Relaxed structures: In0.375Ga0.625As0.125Sb0.875/In0.1875Al0.625Ga0.1875As0.1875Sb0.8125 on GaSb(001)

Each layer is strained to the substrate's lattice, and an alloy is one quasirandom cell.

Bulk In0.1875Al0.625Ga0.1875As0.1875Sb0.8125, strained in its (001) plane (10 Al, 3 As, 3 Ga, 3 In and 13 Sb atoms), relaxed in r2SCAN+rVV10:
32
Lattice="8.6394 0 0 0 8.6394 0 0 0 12.2917" pbc="T T T"
Ga 0.044 4.387 0.699
Ga 4.286 4.313 0.792
Al 0.123 8.556 0.779
Al 4.175 0.006 0.884
Sb 6.512 0.045 2.199
Sb 6.514 4.282 2.216
Sb 2.128 4.336 2.324
As 2.098 8.603 2.308
Al 2.117 2.037 3.699
Al 6.518 2.149 3.786
Al 2.042 6.584 3.82
In 6.591 6.494 3.904
Sb 4.289 2.061 5.242
Sb 0.033 2.151 5.336
Sb 4.212 6.578 5.339
As 0.119 6.492 5.421
Ga 0.061 4.391 6.811
Al 0.036 8.555 6.826
Al 4.289 0.014 6.938
In 4.28 4.306 6.909
Sb 6.517 0.052 8.372
Sb 6.608 4.282 8.436
Sb 2.042 4.359 8.542
Sb 2.122 8.613 8.48
Al 6.518 2.139 10.006
Al 2.126 2.155 9.983
Al 2.038 6.497 10.113
In 6.587 6.515 10.117
Sb 4.292 2.148 11.536
Sb 0.029 2.134 11.567
Sb 4.222 6.493 11.625
As 0.107 6.504 11.658

A superlattice of the two layers (15 Al, 9 As, 20 Ga, 13 In and 39 Sb atoms), relaxed in r2SCAN:
96
Lattice="8.6394 0 0 0 8.6394 0 0 0 37.3704" pbc="T T T"
In 8.587 4.384 0.816
In 4.419 0.046 0.929
Ga 4.391 4.296 0.861
In 8.563 8.585 0.858
Sb 2.258 4.299 2.418
As 6.393 4.325 2.352
Sb 2.152 0.024 2.536
As 6.506 8.637 2.519
Ga 6.463 2.199 3.813
Ga 6.441 6.443 3.786
Ga 2.198 6.447 3.94
Ga 2.171 2.198 4.009
Sb 8.609 6.387 5.329
Sb 8.596 2.266 5.423
Sb 4.353 6.475 5.439
Sb 4.359 2.163 5.49
Ga 4.339 4.349 7.004
Ga 8.624 4.369 7.005
Ga 4.341 8.607 7.008
In 8.628 8.608 7.02
Sb 2.165 4.399 8.535
Sb 6.479 4.408 8.538
Sb 2.27 8.561 8.653
Sb 6.378 8.554 8.651
In 6.441 2.2 10.218
Ga 2.203 6.437 10.241
Ga 6.446 6.44 10.203
In 2.209 2.203 10.277
Sb 8.613 6.47 11.707
Sb 4.36 6.365 11.832
Sb 8.611 2.153 11.914
Sb 4.363 2.276 12.041
In 4.415 8.583 13.545
Ga 4.435 4.379 13.605
In 8.521 4.373 13.564
In 8.533 8.571 13.56
Sb 2.242 4.36 15.088
As 6.388 4.352 15.16
Sb 2.162 8.604 15.176
As 6.464 8.614 15.199
Ga 6.443 2.157 16.526
Ga 2.186 2.19 16.588
Ga 6.449 6.487 16.557
Ga 2.176 6.451 16.675
Sb 0.002 2.169 18.054
Sb 8.616 6.467 18.118
Sb 4.304 2.145 18.152
Sb 4.329 6.492 18.176
Al 0.09 0.018 19.646
Ga 8.626 4.296 19.611
Ga 4.314 4.322 19.665
Al 4.199 8.633 19.758
Sb 6.509 0.072 21.116
Sb 6.492 4.248 21.159
Sb 2.126 4.333 21.179
As 2.096 8.611 21.162
Al 2.129 2.04 22.582
Al 6.491 2.139 22.74
Al 2.029 6.582 22.69
In 6.596 6.496 22.799
Sb 0.043 2.147 24.235
Sb 4.264 2.056 24.181
Sb 4.203 6.579 24.226
As 0.123 6.49 24.32
Ga 0.062 4.387 25.724
Al 0.039 8.552 25.732
In 4.271 4.316 25.831
Al 4.279 8.636 25.856
Sb 6.518 0.046 27.286
Sb 6.609 4.282 27.362
Sb 2.114 8.606 27.398
Sb 2.032 4.359 27.471
Al 2.12 2.145 28.907
Al 6.523 2.13 28.934
Al 2.028 6.502 29.043
In 6.592 6.519 29.055
Sb 0.035 2.117 30.512
Sb 4.288 2.141 30.457
Sb 4.211 6.495 30.548
As 0.114 6.52 30.611
Ga 0.055 4.387 31.923
Ga 4.271 4.309 32.004
Al 4.169 0.003 32.106
Al 0.136 8.557 32.067
Sb 6.48 0.036 33.444
Sb 6.508 4.289 33.401
Sb 2.132 4.332 33.571
As 2.143 8.605 33.606
Al 2.156 2.056 35.002
Al 6.483 2.174 34.98
In 6.558 6.469 35.132
Al 2.083 6.562 35.113
Sb 8.62 2.144 36.513
Sb 4.345 2.231 36.556
As 0.095 6.506 36.606
Sb 4.25 6.424 36.691
